Relaxed structures: Fm-3m LiH(100) on P-3m1 TiS2(0001)

6 cells of LiH(100) on 5 of TiS2(0001), with [01-1] along [1-100]; the film is strained by +4.7% and +0.8% in the plane and −1.2% along its normal. The learned potential PET-MAD placed the film on the substrate, for up to three pairs of terminations. DFT then relaxed up to 6 Å on each side of the interface, with the rest of the substrate held and the rest of the film rigid, and the same atoms of each slab alone.

The interface (54 H, 54 Li, 40 S and 20 Ti atoms), relaxed in r2SCAN+rVV10:
168
Lattice="0 5.9101 0 -8.5304 -2.955 0 0 0 51.84" pbc="T T F"
S -6.826 -1.976 6.748
S -5.12 0.979 6.748
S -1.708 0.979 6.748
S -3.414 3.934 6.748
S -0.002 3.934 6.748
Ti -6.829 -0.013 8.159
Ti -3.417 -0.013 8.159
Ti -5.123 2.942 8.159
Ti -1.711 2.942 8.159
Ti -0.005 5.897 8.159
S -5.12 -0.99 9.563
S -6.826 1.965 9.563
S -3.414 1.965 9.563
S -0.002 1.965 9.563
S -1.708 4.92 9.563
S -6.824 -1.97 12.473
S -5.118 0.985 12.473
S -1.706 0.985 12.473
S -3.412 3.94 12.473
S 0 3.94 12.473
Ti -6.824 0 13.88
Ti -3.412 0 13.88
Ti 0 0 13.88
Ti -5.118 2.955 13.88
Ti -1.706 2.955 13.88
S -5.118 -0.985 15.287
S -6.824 1.97 15.287
S -3.412 1.97 15.287
S 0 1.97 15.287
S -1.706 4.925 15.287
S -6.824 -1.97 18.197
S -5.118 0.985 18.197
S -1.706 0.985 18.197
S -3.412 3.94 18.197
S 0 3.94 18.197
Ti -6.824 0 19.604
Ti -3.412 0 19.604
Ti 0 0 19.604
Ti -5.118 2.955 19.604
Ti -1.706 2.955 19.604
S -5.118 -0.985 21.011
S -6.824 1.97 21.011
S -3.412 1.97 21.011
S 0 1.97 21.011
S -1.706 4.925 21.011
S -6.825 -1.964 23.88
S -8.521 0.992 23.878
S -5.11 0.991 23.878
S -1.704 0.99 23.879
S -3.408 3.948 23.879
Ti -8.525 -2.941 25.276
Ti -6.815 0.013 25.272
Ti -3.405 0.015 25.281
Ti -5.112 2.967 25.262
Ti -1.698 2.967 25.259
S -8.529 -0.975 26.695
S -5.115 -0.977 26.692
S -6.809 1.979 26.694
S -3.403 1.98 26.696
S -1.695 4.933 26.692
Li -6.17 -0.915 29.34
Li -3.34 -0.918 29.343
Li -6.198 2.046 29.344
Li -0.487 2.047 29.347
Li -0.513 4.994 29.341
H -7.597 -2.386 29.398
H -7.618 0.566 29.401
H -4.769 0.576 29.39
H -1.916 0.577 29.389
Li -3.343 2.051 29.354
H -4.757 3.513 29.414
H -1.925 3.511 29.416
Li -7.607 -2.39 31.331
H -6.18 -0.91 31.348
H -3.34 -0.908 31.347
Li -7.606 0.566 31.332
Li -4.764 0.568 31.332
Li -1.92 0.568 31.333
Li -4.764 3.518 31.334
Li -1.919 3.518 31.335
H -0.501 5 31.348
H -6.189 2.042 31.351
H -3.343 2.04 31.355
H -0.495 2.041 31.352
H -7.606 -2.39 33.326
Li -6.184 -0.912 33.316
Li -3.341 -0.911 33.316
H -7.607 0.565 33.326
H -4.763 0.565 33.327
H -1.919 0.565 33.327
Li -6.186 2.042 33.316
Li -3.342 2.042 33.317
Li -0.497 2.042 33.316
H -4.763 3.521 33.326
H -1.92 3.52 33.326
Li -0.498 4.998 33.316
Li -7.607 -2.39 35.305
H -6.185 -0.913 35.305
H -3.341 -0.913 35.305
Li -7.607 0.565 35.305
Li -4.763 0.565 35.305
Li -1.92 0.565 35.305
H -6.185 2.042 35.305
H -3.341 2.042 35.305
H -0.498 2.042 35.305
Li -4.763 3.52 35.305
Li -1.92 3.52 35.305
H -0.498 4.997 35.305
H -7.607 -2.39 37.278
Li -6.185 -0.913 37.278
Li -3.341 -0.913 37.278
H -7.607 0.565 37.278
H -4.763 0.565 37.278
H -1.92 0.565 37.278
Li -6.185 2.042 37.278
Li -3.341 2.042 37.278
Li -0.498 2.042 37.278
H -4.763 3.52 37.278
H -1.92 3.52 37.278
Li -0.498 4.997 37.278
Li -7.607 -2.39 39.25
H -6.185 -0.913 39.25
H -3.341 -0.913 39.25
Li -7.607 0.565 39.25
Li -4.763 0.565 39.25
Li -1.92 0.565 39.25
H -6.185 2.042 39.25
H -3.341 2.042 39.25
H -0.498 2.042 39.25
Li -4.763 3.52 39.25
Li -1.92 3.52 39.25
H -0.498 4.997 39.25
H -7.607 -2.39 41.222
Li -6.185 -0.913 41.222
Li -3.341 -0.913 41.222
H -7.607 0.565 41.222
H -4.763 0.565 41.222
H -1.92 0.565 41.222
Li -6.185 2.042 41.222
Li -3.341 2.042 41.222
Li -0.498 2.042 41.222
H -4.763 3.52 41.222
H -1.92 3.52 41.222
Li -0.498 4.997 41.222
Li -7.602 -2.385 43.188
H -6.184 -0.912 43.179
H -3.341 -0.912 43.179
Li -7.602 0.569 43.188
Li -4.759 0.57 43.188
Li -1.915 0.57 43.188
H -6.184 2.043 43.179
H -3.341 2.043 43.179
H -0.497 2.043 43.179
Li -4.759 3.525 43.188
Li -1.915 3.524 43.188
H -0.497 4.998 43.179
Li -6.186 -0.913 45.1
Li -3.342 -0.913 45.1
Li -6.186 2.042 45.1
Li -3.342 2.042 45.1
Li -0.499 2.042 45.1
Li -0.499 4.997 45.1
H -7.606 -2.389 45.166
H -7.606 0.566 45.166
H -4.763 0.566 45.166
H -1.919 0.566 45.166
H -4.763 3.521 45.166
H -1.919 3.521 45.166

The strained slab of Fm-3m LiH(100) alone (54 H and 54 Li atoms), relaxed in r2SCAN+rVV10:
108
Lattice="0 5.9101 0 -8.5304 -2.955 0 0 0 28.8" pbc="T T F"
H -7.605 -2.389 6.497
H -7.605 0.566 6.497
H -4.761 0.566 6.497
H -1.918 0.566 6.497
H -4.761 3.521 6.497
H -1.918 3.521 6.497
Li -6.183 -0.912 6.55
Li -3.34 -0.912 6.55
Li -6.183 2.043 6.55
Li -3.34 2.043 6.55
Li -0.496 2.043 6.55
Li -0.496 4.998 6.55
Li -7.605 -2.389 8.474
H -6.182 -0.911 8.48
H -3.339 -0.911 8.48
Li -7.605 0.566 8.474
Li -4.762 0.566 8.474
Li -1.918 0.566 8.474
H -6.182 2.044 8.48
H -3.339 2.044 8.48
H -0.495 2.044 8.48
Li -4.762 3.521 8.474
Li -1.918 3.521 8.474
H -0.495 4.999 8.48
H -7.604 -2.389 10.445
Li -6.183 -0.912 10.443
Li -3.339 -0.912 10.443
H -7.604 0.566 10.445
H -4.76 0.566 10.445
H -1.917 0.566 10.445
Li -6.183 2.043 10.443
Li -3.339 2.043 10.443
Li -0.496 2.043 10.443
H -4.76 3.521 10.445
H -1.917 3.521 10.445
Li -0.496 4.998 10.443
Li -7.603 -2.389 12.407
H -6.182 -0.912 12.407
H -3.338 -0.912 12.407
Li -7.603 0.566 12.407
Li -4.76 0.566 12.407
Li -1.916 0.566 12.407
H -6.182 2.043 12.407
H -3.338 2.043 12.407
H -0.495 2.043 12.407
Li -4.76 3.521 12.407
Li -1.916 3.521 12.407
H -0.495 4.998 12.407
H -7.603 -2.389 14.379
Li -6.182 -0.912 14.379
Li -3.338 -0.912 14.379
H -7.603 0.566 14.379
H -4.76 0.566 14.379
H -1.916 0.566 14.379
Li -6.182 2.043 14.379
Li -3.338 2.043 14.379
Li -0.495 2.043 14.379
H -4.76 3.521 14.379
H -1.916 3.521 14.379
Li -0.495 4.998 14.379
Li -7.603 -2.389 16.351
H -6.182 -0.912 16.351
H -3.338 -0.912 16.351
Li -7.603 0.566 16.351
Li -4.76 0.566 16.351
Li -1.916 0.566 16.351
H -6.182 2.043 16.351
H -3.338 2.043 16.351
H -0.495 2.043 16.351
Li -4.76 3.521 16.351
Li -1.916 3.521 16.351
H -0.495 4.998 16.351
H -7.603 -2.389 18.324
Li -6.182 -0.912 18.324
Li -3.338 -0.912 18.324
H -7.603 0.566 18.324
H -4.76 0.566 18.324
H -1.916 0.566 18.324
Li -6.182 2.043 18.324
Li -3.338 2.043 18.324
Li -0.495 2.043 18.324
H -4.76 3.521 18.324
H -1.916 3.521 18.324
Li -0.495 4.998 18.324
Li -7.599 -2.385 20.289
H -6.181 -0.911 20.28
H -3.337 -0.911 20.28
Li -7.599 0.571 20.289
Li -4.756 0.571 20.289
Li -1.912 0.571 20.289
H -6.181 2.044 20.28
H -3.337 2.044 20.28
H -0.494 2.044 20.28
Li -4.756 3.526 20.289
Li -1.912 3.526 20.289
H -0.494 4.999 20.28
Li -6.183 -0.912 22.201
Li -3.339 -0.912 22.201
Li -6.183 2.043 22.201
Li -3.339 2.043 22.201
Li -0.495 2.043 22.201
Li -0.495 4.998 22.201
H -7.603 -2.388 22.267
H -7.603 0.567 22.267
H -4.76 0.567 22.267
H -1.916 0.567 22.267
H -4.76 3.522 22.267
H -1.916 3.522 22.267
